Relaxed structures: P21/c Co2Al9(101) on R-3m Sb(0001)

2 cells of Co2Al9(101) on 9 of Sb(0001), with [010] along [1-210]; the film is strained by +4.5% and +3.4% in the plane and −2.5% along its normal. The learned potential PET-MAD placed the film on the substrate, for up to three pairs of terminations. DFT then relaxed up to 6 Å on each side of the interface, with the rest of the substrate held and the rest of the film rigid, and the same atoms of each slab alone.

The interface (90 Al, 20 Co and 72 Sb atoms), relaxed in r2SCAN+rVV10:
182
Lattice="12.989 0 0 -6.4945 11.2488 0 0 0 38.4" pbc="T T F"
Sb 0.001 0.005 6.509
Sb 4.33 0.005 6.509
Sb 8.66 0.005 6.509
Sb -2.164 3.755 6.509
Sb 2.166 3.755 6.509
Sb 6.495 3.755 6.509
Sb -4.329 7.504 6.509
Sb 0.001 7.504 6.509
Sb 4.33 7.504 6.509
Sb 2.168 1.255 8.01
Sb 6.497 1.255 8.01
Sb 10.827 1.255 8.01
Sb 0.003 5.004 8.01
Sb 4.332 5.004 8.01
Sb 8.662 5.004 8.01
Sb -2.162 8.754 8.01
Sb 2.168 8.754 8.01
Sb 6.497 8.754 8.01
Sb 0.005 2.503 10.33
Sb 4.335 2.503 10.33
Sb 8.664 2.503 10.33
Sb -2.16 6.253 10.33
Sb 2.17 6.253 10.33
Sb 6.499 6.253 10.33
Sb -4.325 10.002 10.33
Sb 0.005 10.002 10.33
Sb 4.335 10.002 10.33
Sb 0 0 11.82
Sb 4.33 0 11.82
Sb 8.659 0 11.82
Sb -2.165 3.75 11.82
Sb 2.165 3.75 11.82
Sb 6.495 3.75 11.82
Sb -4.33 7.499 11.82
Sb 0 7.499 11.82
Sb 4.33 7.499 11.82
Sb 2.165 1.25 14.082
Sb 6.495 1.25 14.082
Sb 10.824 1.25 14.082
Sb 0 5 14.082
Sb 4.33 5 14.082
Sb 8.659 5 14.082
Sb -2.165 8.749 14.082
Sb 2.165 8.749 14.082
Sb 6.495 8.749 14.082
Sb -0.009 2.502 15.612
Sb 4.347 2.502 15.568
Sb 8.619 2.482 15.615
Sb -2.154 6.265 15.616
Sb 2.159 6.268 15.585
Sb 6.471 6.302 15.64
Sb -0.032 9.998 15.627
Sb 4.334 9.984 15.616
Sb -4.223 10.046 15.713
Sb 10.737 3.659 17.575
Sb 4.383 0.085 17.82
Sb 2.226 3.705 17.779
Sb 6.493 11.18 17.812
Sb 8.677 7.358 17.878
Sb 0.189 7.692 17.941
Sb 3.99 7.552 17.968
Sb 2.052 11.202 17.994
Sb 6.329 4.443 18.749
Sb -0.074 4.923 18.908
Sb 10.833 1.241 19.169
Sb 6.386 8.577 19.291
Sb -2.153 8.856 19.26
Sb 2.087 1.298 19.365
Sb 6.786 1.726 19.619
Sb 3.679 5.24 19.828
Sb 9.638 5.279 19.784
Sb 1.977 9 20.113
Co 1.495 3.88 20.594
Co 7.81 3.874 20.741
Al 7.021 6.042 21.177
Al 0.608 5.99 21.4
Co -0.042 8.292 21.54
Al 11.748 0.844 21.711
Al 5.214 0.898 21.715
Co 6.347 8.226 21.665
Al 4.29 9.475 21.902
Al -0.486 3.548 21.977
Al -2.113 9.551 21.988
Al 1.533 1.787 22.085
Al 5.921 3.661 22.081
Al 8.062 1.876 22.153
Al -1.891 6.661 22.189
Al 4.634 6.679 22.334
Al -5.535 10.33 22.392
Al 0.89 10.448 22.548
Al 2.622 4.745 22.554
Al 9.028 4.743 22.613
Al 8.423 7.703 22.79
Al 1.961 7.671 22.878
Co 3.193 0.167 22.964
Co 9.685 0.173 22.982
Al 3.927 2.428 23.383
Al 10.446 2.438 23.355
Co -1.741 4.685 23.765
Co 4.701 4.683 23.856
Al -0.498 8.427 23.903
Al 5.982 8.508 23.962
Al 0.482 5.726 24.246
Al 6.925 5.776 24.208
Al 5.261 0.11 24.302
Al 11.734 0.078 24.326
Al -3.303 9.526 24.519
Al 3.182 9.531 24.52
Al -0.041 2.928 24.607
Al 6.441 2.904 24.616
Al 2.069 1.128 24.869
Al 8.578 1.135 24.889
Al -2.785 6.765 24.855
Al 3.707 6.762 24.959
Al 2.709 4.042 25.188
Al 9.221 4.039 25.183
Co 1.48 7.808 25.283
Co 7.996 7.811 25.273
Al -5.755 10.079 25.681
Al 0.72 10.076 25.659
Co -0.054 1.062 26.202
Co 6.439 1.055 26.214
Al -1.321 4.842 26.201
Al 5.188 4.825 26.229
Al 4.2 2.129 26.51
Al 10.695 2.129 26.51
Al -0.603 7.737 26.58
Al 5.891 7.737 26.58
Al 1.463 5.933 26.852
Al 7.957 5.933 26.852
Al -1.777 10.588 26.925
Al 4.718 10.588 26.925
Al 0.965 3.156 27.215
Al 7.459 3.156 27.215
Al -3.874 8.8 27.193
Al 2.62 8.8 27.193
Al 1.929 0.439 27.536
Al 8.423 0.439 27.536
Co 3.182 4.209 27.552
Co 9.676 4.209 27.552
Al -2.541 6.458 27.965
Al 3.953 6.458 27.965
Al -0.511 1.296 28.546
Al 5.983 1.296 28.546
Co -1.784 8.681 28.501
Co 4.71 8.681 28.501
Al 0.402 9.769 28.754
Al 6.897 9.769 28.754
Al -1.138 4.116 28.864
Al 5.357 4.116 28.864
Al 3.167 2.375 29.124
Al 9.662 2.375 29.124
Al -0.056 6.917 29.158
Al 6.439 6.917 29.158
Al 1.983 5.126 29.399
Al 8.478 5.126 29.399
Al -2.859 10.676 29.502
Al 3.635 10.676 29.502
Al -3.742 7.973 29.855
Al 2.753 7.973 29.855
Co 1.467 0.57 30.008
Co 7.962 0.57 30.008
Al 0.706 2.768 30.541
Al 7.2 2.768 30.541
Co 0 4.995 30.852
Co 6.494 4.995 30.852
Al -1.289 8.836 30.915
Al 5.206 8.836 30.915
Al 5.739 0.328 31.06
Al 12.234 0.328 31.06
Al -2.096 6.17 31.103
Al 4.398 6.17 31.103
Al -5.08 9.793 31.324
Al 1.414 9.793 31.324
Al -1.885 3.47 31.458
Al 4.61 3.47 31.458
Al 3.141 1.227 31.568
Al 9.636 1.227 31.568
Al 0.78 7.123 31.721
Al 7.274 7.123 31.721
Al 2.152 4.727 32.009
Al 8.647 4.727 32.009

The strained slab of P21/c Co2Al9(101) alone (90 Al and 20 Co atoms), relaxed in r2SCAN+rVV10:
110
Lattice="12.989 0 0 -6.4945 11.2488 0 0 0 25.6" pbc="T T F"
Al 0.671 5.939 7.435
Al 7.166 5.94 7.435
Co 1.599 3.719 7.496
Co 8.094 3.72 7.496
Al 5.194 0.872 8.056
Al 11.688 0.872 8.056
Co -0.121 8.142 8.079
Co 6.373 8.142 8.079
Al -2.038 9.538 8.332
Al 4.457 9.539 8.333
Al -0.528 3.615 8.357
Al 5.966 3.615 8.357
Al 1.248 1.589 8.51
Al 7.742 1.59 8.51
Al -1.764 6.641 8.655
Al 4.731 6.641 8.655
Al -5.552 10.235 8.732
Al 0.942 10.235 8.732
Al 2.602 5.05 9.041
Al 9.097 5.051 9.041
Al 1.937 7.691 9.134
Al 8.431 7.692 9.134
Al 3.563 2.607 9.186
Al 10.057 2.607 9.186
Co 3.146 0.144 9.263
Co 9.639 0.144 9.263
Co -1.787 4.644 10.148
Co 4.708 4.644 10.148
Al -0.527 8.461 10.335
Al 5.968 8.461 10.335
Al 0.393 5.771 10.512
Al 6.888 5.771 10.512
Al 5.177 0.147 10.642
Al 11.671 0.147 10.642
Al -3.332 9.517 10.847
Al 3.162 9.517 10.847
Al -0.177 2.824 10.908
Al 6.318 2.824 10.908
Al 2.097 1.143 11.196
Al 8.591 1.143 11.196
Al -2.836 6.734 11.26
Al 3.658 6.734 11.26
Al 2.712 3.957 11.497
Al 9.206 3.957 11.497
Co 1.463 7.801 11.626
Co 7.957 7.801 11.626
Al -5.784 10.077 12.019
Al 0.71 10.077 12.019
Co -0.099 1.024 12.545
Co 6.395 1.024 12.545
Al -1.33 4.783 12.541
Al 5.164 4.783 12.541
Al 4.174 2.092 12.836
Al 10.669 2.092 12.836
Al -0.629 7.7 12.906
Al 5.865 7.7 12.906
Al 1.437 5.896 13.177
Al 7.932 5.896 13.177
Al -1.802 10.551 13.251
Al 4.692 10.551 13.251
Al 0.939 3.119 13.541
Al 7.433 3.119 13.541
Al -3.9 8.763 13.518
Al 2.594 8.763 13.518
Al 1.903 0.402 13.862
Al 8.397 0.402 13.862
Co 3.156 4.172 13.878
Co 9.65 4.172 13.878
Al -2.567 6.421 14.291
Al 3.928 6.421 14.291
Co -1.81 8.644 14.827
Co 4.684 8.644 14.827
Al -0.537 1.259 14.872
Al 5.957 1.259 14.872
Al 0.376 9.731 15.079
Al 6.871 9.731 15.079
Al -1.164 4.079 15.19
Al 5.331 4.079 15.19
Al 3.141 2.338 15.45
Al 9.636 2.338 15.45
Al -0.082 6.88 15.484
Al 6.413 6.88 15.484
Al 1.958 5.088 15.725
Al 8.452 5.088 15.725
Al -2.885 10.639 15.828
Al 3.61 10.639 15.828
Al -3.768 7.936 16.181
Al 2.727 7.936 16.181
Co 1.441 0.533 16.334
Co 7.936 0.533 16.334
Al 0.68 2.731 16.867
Al 7.174 2.731 16.867
Co -0.026 4.958 17.178
Co 6.469 4.958 17.178
Al -1.314 8.799 17.241
Al 5.18 8.799 17.241
Al 5.713 0.291 17.386
Al 12.208 0.291 17.386
Al -2.122 6.133 17.428
Al 4.373 6.133 17.428
Al -5.106 9.755 17.65
Al 1.389 9.755 17.65
Al -1.91 3.432 17.784
Al 4.584 3.432 17.784
Al 3.115 1.19 17.894
Al 9.61 1.19 17.894
Al 0.754 7.086 18.046
Al 7.248 7.086 18.046
Al 2.127 4.69 18.335
Al 8.621 4.69 18.335

The interface (90 Al, 20 Co and 72 Sb atoms), relaxed in r2SCAN+rVV10:
182
Lattice="12.989 0 0 -6.4945 11.2488 0 0 0 40.32" pbc="T T F"
Sb 0.001 0.005 7.394
Sb 4.33 0.005 7.394
Sb 8.66 0.005 7.394
Sb -2.164 3.755 7.394
Sb 2.166 3.755 7.394
Sb 6.495 3.755 7.394
Sb -4.329 7.504 7.394
Sb 0.001 7.504 7.394
Sb 4.33 7.504 7.394
Sb 2.168 1.255 8.895
Sb 6.497 1.255 8.895
Sb 10.827 1.255 8.895
Sb 0.003 5.004 8.895
Sb 4.332 5.004 8.895
Sb 8.662 5.004 8.895
Sb -2.162 8.754 8.895
Sb 2.168 8.754 8.895
Sb 6.497 8.754 8.895
Sb 0.005 2.503 11.215
Sb 4.335 2.503 11.215
Sb 8.664 2.503 11.215
Sb -2.16 6.253 11.215
Sb 2.17 6.253 11.215
Sb 6.499 6.253 11.215
Sb -4.325 10.002 11.215
Sb 0.005 10.002 11.215
Sb 4.335 10.002 11.215
Sb 0 0 12.704
Sb 4.33 0 12.704
Sb 8.659 0 12.704
Sb -2.165 3.75 12.704
Sb 2.165 3.75 12.704
Sb 6.495 3.75 12.704
Sb -4.33 7.499 12.704
Sb 0 7.499 12.704
Sb 4.33 7.499 12.704
Sb 2.165 1.25 14.966
Sb 6.495 1.25 14.966
Sb 10.824 1.25 14.966
Sb 0 5 14.966
Sb 4.33 5 14.966
Sb 8.659 5 14.966
Sb -2.165 8.749 14.966
Sb 2.165 8.749 14.966
Sb 6.495 8.749 14.966
Sb -2.138 6.236 16.428
Sb 4.332 10.008 16.442
Sb -0.049 2.529 16.533
Sb 4.298 2.487 16.463
Sb 8.659 2.514 16.459
Sb 2.238 6.304 16.55
Sb -0.025 9.977 16.507
Sb 6.62 6.325 16.608
Sb -4.345 9.875 16.587
Sb 8.758 0.02 18.491
Sb 4.355 7.57 18.493
Sb -2.233 11.215 18.617
Sb -2.182 3.781 18.71
Sb 2.084 3.755 18.657
Sb -4.154 7.428 18.655
Sb -6.388 11.152 18.766
Sb -0.342 7.654 18.885
Sb 6.432 3.932 18.957
Sb 2.144 8.746 19.847
Sb 6.516 1.19 19.95
Sb 10.874 1.244 20.103
Sb 4.101 5.238 20.139
Sb 2.195 1.317 20.206
Sb 0 4.935 20.29
Sb 7.148 8.812 20.555
Sb 8.544 4.675 20.798
Sb -1.486 9.544 21.007
Co 6.397 0.169 22.188
Al 8.535 2.231 22.227
Al 5.171 7.921 22.232
Co 3.552 5.993 22.369
Al 2.638 8.244 22.465
Al -3.866 9.119 22.528
Al 5.926 2.494 22.677
Al -0.462 3.335 22.693
Al 11.055 0.974 22.84
Al 1.07 5.947 22.806
Al 8.127 6.574 22.834
Al 4.137 0.416 22.893
Al 1.644 1.543 23.103
Al 5.635 5.38 23.164
Al -1.712 7.103 23.225
Al 2.181 11.002 23.159
Al 3.489 3.667 23.298
Al 0.214 9.166 23.355
Co 7.594 4.161 23.5
Co 4.269 9.859 23.546
Al 6.593 10.398 23.636
Al 9.912 4.705 23.873
Co -0.754 5.133 24.342
Co -4.086 10.766 24.308
Al 6.354 0.414 24.547
Al 3.098 6.066 24.628
Al 1.243 3.757 24.843
Al 8.536 2.444 24.897
Al -2.059 9.366 24.863
Al 5.27 8.278 24.984
Al -4.772 8.458 25.135
Al 2.593 8.935 25.121
Al -1.487 2.796 25.179
Al 5.896 3.332 25.203
Al 11.08 0.024 25.49
Al 3.686 1.507 25.456
Al 7.822 5.649 25.458
Al 0.48 7.087 25.451
Al 0.826 0.932 25.721
Al -2.398 6.568 25.767
Co 0.261 9.54 25.835
Co 3.52 3.931 25.851
Al 8.356 0.077 26.272
Al 5.096 5.707 26.376
Co 6.653 7.505 26.732
Co 9.901 1.875 26.762
Al -0.466 4.842 26.782
Al -3.733 10.476 26.768
Al 5.64 0.056 27.139
Al 9.687 4.343 27.087
Al 6.448 9.966 27.125
Al 2.386 5.669 27.164
Al 1.88 2.979 27.417
Al -1.368 8.603 27.417
Al 7.538 2.487 27.491
Al 4.291 8.112 27.491
Al -0.787 2.044 27.831
Al 4.952 3.406 27.771
Al -4.034 7.668 27.831
Al 1.705 9.031 27.771
Co 1.229 0.632 28.133
Al 7.092 5.456 28.103
Co -2.018 6.257 28.133
Al 3.844 11.081 28.103
Al 3.581 1.081 28.547
Al 0.333 6.705 28.547
Co 5.907 1.535 29.053
Al 9.806 2.366 29.093
Co 2.66 7.159 29.053
Al 6.559 7.99 29.093
Al 7.908 0.166 29.375
Al -0.97 4.383 29.42
Al 4.661 5.79 29.375
Al -4.217 10.008 29.42
Al 9.377 5.319 29.713
Al 6.13 10.944 29.713
Al 1.97 4.827 29.795
Al -1.278 10.451 29.795
Al 1.466 2.127 29.999
Al -1.781 7.751 29.999
Al 7.147 3.488 30.095
Al 3.899 9.112 30.095
Al 4.33 2.918 30.332
Al 1.083 8.542 30.332
Co 10.239 0.313 30.532
Co 6.991 5.938 30.532
Al 11.744 2.145 30.934
Al 8.497 7.769 30.934
Co 0.364 3.842 31.415
Co -2.883 9.466 31.415
Al 6.248 1.21 31.514
Al 3 6.835 31.514
Al 9.052 2.184 31.659
Al 5.805 7.808 31.659
Al 3.501 0.691 31.904
Al 0.254 6.315 31.904
Al -1.874 4.609 32.011
Al 5.143 5.019 31.969
Al -5.121 10.234 32.011
Al 1.896 10.643 31.969
Al 2.606 3.769 32.287
Al 8.529 5.324 32.32
Al -0.641 9.393 32.287
Al 5.282 10.949 32.32
Al 0.843 1.672 32.583
Co 4.734 2.741 32.585
Al -2.404 7.296 32.583
Co 1.486 8.365 32.585
Al 6.97 3.326 33.01
Al 3.723 8.95 33.01

The strained slab of P21/c Co2Al9(101) alone (90 Al and 20 Co atoms), relaxed in r2SCAN+rVV10:
110
Lattice="12.989 0 0 -6.4945 11.2488 0 0 0 24" pbc="T T F"
Co 6.582 0.344 6.624
Co 3.334 5.969 6.624
Al 8.315 2.158 6.703
Al 5.067 7.782 6.703
Al 5.769 2.508 6.881
Al 2.521 8.133 6.881
Al 4.281 0.074 7.127
Al -0.443 3.187 7.119
Al 5.528 5.233 7.101
Al 1.033 5.698 7.127
Al -3.691 8.812 7.118
Al 2.28 10.858 7.105
Al 11.019 0.991 7.245
Al 7.772 6.615 7.245
Al 1.736 1.529 7.613
Al 3.331 3.737 7.552
Al -1.512 7.153 7.613
Al 0.083 9.361 7.552
Co 7.519 4.209 7.842
Co 4.271 9.834 7.843
Al 9.82 4.751 8.017
Al 6.572 10.376 8.017
Co -0.828 5.105 8.61
Co -4.075 10.729 8.61
Al 6.431 0.498 8.888
Al 3.185 6.122 8.887
Al 8.498 2.607 9.337
Al 1.195 3.772 9.278
Al 5.252 8.232 9.337
Al -2.053 9.396 9.278
Al 5.836 3.398 9.449
Al 2.589 9.022 9.45
Al -1.564 2.81 9.531
Al -4.811 8.434 9.531
Al 3.763 1.48 9.708
Al 0.516 7.105 9.707
Al 11.057 0.002 9.821
Al 7.81 5.626 9.821
Al 0.801 0.913 10.083
Al -2.446 6.538 10.083
Co 3.504 3.934 10.153
Co 0.257 9.558 10.153
Al 8.328 0.083 10.706
Al 5.08 5.707 10.706
Co 9.882 1.873 11.116
Al -0.509 4.869 11.107
Co 6.635 7.498 11.116
Al -3.756 10.493 11.107
Al 5.61 0.066 11.451
Al 9.668 4.34 11.46
Al 2.362 5.69 11.451
Al 6.421 9.965 11.46
Al 7.524 2.48 11.833
Al 1.865 2.972 11.759
Al 4.277 8.105 11.833
Al -1.382 8.596 11.759
Al 4.938 3.399 12.112
Al 1.69 9.024 12.112
Al -0.802 2.037 12.173
Al -4.049 7.661 12.173
Al 7.077 5.449 12.444
Al 3.83 11.074 12.444
Co 1.214 0.625 12.475
Co -2.033 6.25 12.475
Al 3.566 1.074 12.889
Al 0.318 6.698 12.889
Co 5.892 1.528 13.395
Al 9.791 2.359 13.435
Co 2.645 7.152 13.395
Al 6.544 7.983 13.435
Al 7.893 0.159 13.717
Al 4.646 5.783 13.717
Al -0.985 4.376 13.761
Al -4.232 10.001 13.761
Al 1.955 4.82 14.137
Al 9.362 5.312 14.055
Al -1.292 10.444 14.137
Al 6.115 10.937 14.055
Al 1.452 2.12 14.341
Al -1.796 7.744 14.341
Al 7.132 3.481 14.437
Al 3.885 9.105 14.437
Al 4.316 2.911 14.673
Al 1.068 8.535 14.673
Co 10.224 0.306 14.873
Co 6.976 5.931 14.873
Al 11.729 2.138 15.275
Al 8.482 7.762 15.275
Co 0.349 3.835 15.757
Co -2.898 9.459 15.757
Al 6.233 1.203 15.856
Al 2.986 6.828 15.856
Al 9.037 2.177 16
Al 5.79 7.801 16
Al 3.486 0.684 16.246
Al 0.239 6.308 16.246
Al 5.129 5.011 16.311
Al 1.881 10.636 16.311
Al -1.889 4.602 16.353
Al -5.136 10.227 16.353
Al 2.591 3.762 16.629
Al -0.656 9.386 16.629
Al 8.514 5.317 16.662
Al 5.267 10.942 16.662
Al 0.828 1.665 16.925
Co 4.719 2.734 16.926
Al -2.419 7.29 16.925
Co 1.472 8.358 16.926
Al 6.955 3.319 17.352
Al 3.708 8.944 17.352

The interface (90 Al, 20 Co and 72 Sb atoms), relaxed in r2SCAN+rVV10:
182
Lattice="12.989 0 0 -6.4945 11.2488 0 0 0 38.4" pbc="T T F"
Sb 0.001 0.005 6.538
Sb 4.33 0.005 6.538
Sb 8.66 0.005 6.538
Sb -2.164 3.755 6.538
Sb 2.166 3.755 6.538
Sb 6.495 3.755 6.538
Sb -4.329 7.504 6.538
Sb 0.001 7.504 6.538
Sb 4.33 7.504 6.538
Sb 2.168 1.255 8.04
Sb 6.497 1.255 8.04
Sb 10.827 1.255 8.04
Sb 0.003 5.004 8.04
Sb 4.332 5.004 8.04
Sb 8.662 5.004 8.04
Sb -2.162 8.754 8.04
Sb 2.168 8.754 8.04
Sb 6.497 8.754 8.04
Sb 0.005 2.503 10.359
Sb 4.335 2.503 10.359
Sb 8.664 2.503 10.359
Sb -2.16 6.253 10.359
Sb 2.17 6.253 10.359
Sb 6.499 6.253 10.359
Sb -4.325 10.002 10.359
Sb 0.005 10.002 10.359
Sb 4.335 10.002 10.359
Sb 0 0 11.849
Sb 4.33 0 11.849
Sb 8.659 0 11.849
Sb -2.165 3.75 11.849
Sb 2.165 3.75 11.849
Sb 6.495 3.75 11.849
Sb -4.33 7.499 11.849
Sb 0 7.499 11.849
Sb 4.33 7.499 11.849
Sb 2.165 1.25 14.111
Sb 6.495 1.25 14.111
Sb 10.824 1.25 14.111
Sb 0 5 14.111
Sb 4.33 5 14.111
Sb 8.659 5 14.111
Sb -2.165 8.749 14.111
Sb 2.165 8.749 14.111
Sb 6.495 8.749 14.111
Sb -0.016 2.5 15.61
Sb 8.657 2.509 15.615
Sb -2.176 6.241 15.647
Sb 2.177 6.25 15.598
Sb 6.485 6.229 15.642
Sb -4.359 9.993 15.611
Sb -0.01 9.987 15.649
Sb 4.243 2.561 15.687
Sb 4.235 10.054 15.725
Sb 2.019 3.832 17.71
Sb -4.32 7.514 17.733
Sb 4.436 7.55 17.738
Sb 0.003 0.041 17.784
Sb 8.752 0.037 17.804
Sb 6.404 3.327 17.77
Sb 0.157 7.436 17.81
Sb -1.984 3.898 17.978
Sb 4.438 0.015 18.272
Sb 4.337 4.893 18.965
Sb 8.474 4.934 19.044
Sb 2.095 1.431 19.31
Sb -2.094 8.503 19.331
Sb 2.27 8.762 19.323
Sb 10.834 1.289 19.427
Sb 6.55 8.759 19.399
Sb -0.403 5.503 19.992
Sb 6.507 0.851 20.14
Al 6.394 11.139 21.138
Al 9.527 5.574 21.433
Co -1.757 7.182 21.487
Co 1.455 1.575 21.619
Al 4.177 4.479 21.599
Al 1.123 10.045 21.64
Al 1.416 4.02 21.756
Al 6.875 5.21 21.912
Al 3.86 10.819 21.946
Al -1.615 9.548 22.03
Al 3.135 8.138 22.055
Al 6.279 2.667 22.241
Al -0.747 2.266 22.254
Al -3.97 8.03 22.302
Al 3.766 1.69 22.393
Al 0.572 7.337 22.436
Al 6.301 8.768 22.505
Al 9.608 3.113 22.57
Al -4.458 10.76 22.74
Al -1.233 5.118 22.823
Co 5.876 0.303 22.86
Co 2.605 5.903 22.881
Al 8.208 0.824 23.277
Al 4.916 6.452 23.264
Co 7.305 6.819 23.684
Co 10.546 1.206 23.765
Al 1.482 2.051 23.913
Al -1.793 7.585 23.893
Al 6.095 11.064 24.129
Al 3.586 4.079 24.238
Al 0.338 9.724 24.235
Al 9.295 5.405 24.257
Al 0.992 4.963 24.449
Al 6.605 4.476 24.546
Al -2.251 10.631 24.485
Al 3.389 10.102 24.554
Al 6.145 1.685 24.855
Al -1.14 3.111 24.906
Al 2.894 7.295 24.851
Al -4.401 8.752 24.898
Al 8.973 2.61 25.141
Al 5.725 8.231 25.12
Co -1.361 5.564 25.226
Co -4.594 11.188 25.218
Al 0.218 7.361 25.641
Al 3.459 1.749 25.675
Co 5.007 3.536 26.125
Al 7.624 6.494 26.148
Co 1.761 9.154 26.1
Al 10.901 0.852 26.159
Al 8.057 0.37 26.468
Al 0.785 1.708 26.516
Al 4.8 5.997 26.478
Al -2.462 7.333 26.516
Al 9.998 4.641 26.788
Al 6.751 10.265 26.788
Al 2.668 4.15 26.862
Al -0.579 9.774 26.862
Al 7.324 3.679 27.128
Al 0.083 5.086 27.135
Al 4.077 9.303 27.128
Al -3.165 10.711 27.135
Al 5.425 1.518 27.483
Co 9.35 2.276 27.499
Al 2.178 7.143 27.483
Co 6.103 7.9 27.499
Al -1.306 2.751 27.887
Al -4.553 8.375 27.887
Co 0.997 3.23 28.461
Al 4.984 4.02 28.515
Co -2.25 8.855 28.461
Al 1.737 9.644 28.515
Al 10.372 0.327 28.791
Al 7.124 5.951 28.791
Al 2.993 1.791 28.893
Al -0.254 7.416 28.893
Al 0.32 0.904 29.133
Al 7.75 1.415 29.051
Al -2.927 6.528 29.133
Al 4.503 7.039 29.051
Al 9.359 3.864 29.245
Al 6.111 9.488 29.245
Al 2.301 5.13 29.326
Al -0.946 10.754 29.326
Al -0.738 4.612 29.7
Al -3.985 10.236 29.7
Co 5.41 1.91 29.998
Co 2.163 7.535 29.998
Al 6.872 3.764 30.591
Al 3.624 9.388 30.591
Co 8.492 5.488 30.788
Co 5.245 11.112 30.788
Al 1.29 3.25 31.014
Al 4.007 3.559 31.016
Al -1.957 8.874 31.014
Al 0.76 9.184 31.016
Al 9.523 0.888 31.309
Al 6.276 6.513 31.309
Al 3.906 0.641 31.44
Al -1.119 2.135 31.381
Al 0.658 6.266 31.44
Al -4.367 7.76 31.381
Al 6.864 0.658 31.454
Al 3.617 6.283 31.454
Al 1.088 0.536 31.715
Al -2.159 6.161 31.715
Al 9.865 3.758 31.857
Al 6.617 9.382 31.857
Co -0.673 4.37 31.963
Co -3.92 9.995 31.963

The strained slab of P21/c Co2Al9(101) alone (90 Al and 20 Co atoms), relaxed in r2SCAN+rVV10:
110
Lattice="12.989 0 0 -6.4945 11.2488 0 0 0 24" pbc="T T F"
Al 9.476 5.59 6.673
Al 6.229 11.215 6.672
Al 4.318 4.45 6.971
Al 1.072 10.075 6.971
Co 1.418 1.56 7.062
Co -1.829 7.185 7.062
Al 1.713 3.885 7.285
Al 6.989 5.116 7.27
Al -1.534 9.509 7.285
Al 3.743 10.741 7.27
Al 3.781 1.605 7.6
Al 0.534 7.23 7.6
Al -0.678 2.407 7.678
Al 6.216 2.586 7.716
Al -3.925 8.031 7.678
Al 2.969 8.21 7.716
Al 9.669 3.224 8.059
Al -1.233 5.152 8.096
Al 6.421 8.848 8.058
Al -4.481 10.776 8.096
Co 5.912 0.267 8.252
Co 2.664 5.891 8.252
Al 8.211 0.862 8.557
Al 4.963 6.486 8.557
Co 10.55 1.199 9.072
Co 7.303 6.823 9.072
Al 1.535 2.019 9.311
Al -1.712 7.644 9.311
Al 3.665 4.061 9.592
Al 9.369 5.51 9.558
Al 0.418 9.685 9.592
Al 6.121 11.134 9.558
Al 1.012 4.966 9.806
Al -2.235 10.59 9.806
Al 6.626 4.45 9.892
Al 3.379 10.075 9.892
Al 6.195 1.573 10.291
Al -1.134 3.14 10.292
Al 2.948 7.198 10.291
Al -4.381 8.764 10.292
Al 8.971 2.555 10.527
Al 5.724 8.18 10.527
Co -1.323 5.574 10.604
Co -4.57 11.198 10.604
Al 3.497 1.724 11.074
Al 0.249 7.348 11.074
Al 10.906 0.845 11.517
Co 5.045 3.505 11.506
Al 7.658 6.469 11.517
Co 1.798 9.13 11.506
Al 8.097 0.327 11.874
Al 0.811 1.697 11.893
Al 4.85 5.951 11.874
Al -2.436 7.322 11.893
Al 2.693 4.139 12.238
Al 10.023 4.63 12.164
Al -0.554 9.763 12.238
Al 6.776 10.254 12.164
Al 7.35 3.667 12.505
Al 0.108 5.075 12.512
Al 4.103 9.292 12.505
Al -3.139 10.7 12.512
Al 5.45 1.507 12.86
Co 9.376 2.264 12.876
Al 2.203 7.132 12.86
Co 6.129 7.889 12.876
Al -1.28 2.739 13.264
Al -4.528 8.364 13.264
Co 1.023 3.219 13.838
Co -2.225 8.843 13.838
Al 5.01 4.008 13.892
Al 1.762 9.633 13.892
Al 10.397 0.316 14.167
Al 7.15 5.94 14.167
Al 3.019 1.78 14.269
Al -0.228 7.405 14.269
Al 7.776 1.404 14.428
Al 4.528 7.028 14.428
Al 0.345 0.893 14.51
Al -2.902 6.517 14.51
Al 9.384 3.852 14.621
Al 6.137 9.477 14.621
Al 2.326 5.119 14.702
Al -0.921 10.743 14.702
Al -0.713 4.601 15.077
Al -3.96 10.225 15.077
Co 5.436 1.899 15.375
Co 2.188 7.523 15.375
Al 6.897 3.752 15.968
Al 3.65 9.377 15.968
Co 8.518 5.477 16.165
Co 5.27 11.101 16.165
Al 1.316 3.239 16.391
Al 4.033 3.548 16.393
Al -1.931 8.863 16.391
Al 0.786 9.172 16.393
Al 9.549 0.877 16.685
Al 6.302 6.501 16.685
Al 3.931 0.63 16.817
Al 6.889 0.647 16.831
Al -1.094 2.124 16.758
Al 0.684 6.255 16.817
Al 3.642 6.272 16.831
Al -4.341 7.749 16.758
Al 1.114 0.525 17.091
Al -2.133 6.15 17.091
Al 9.89 3.746 17.234
Al 6.643 9.371 17.234
Co -0.647 4.359 17.34
Co -3.894 9.984 17.34
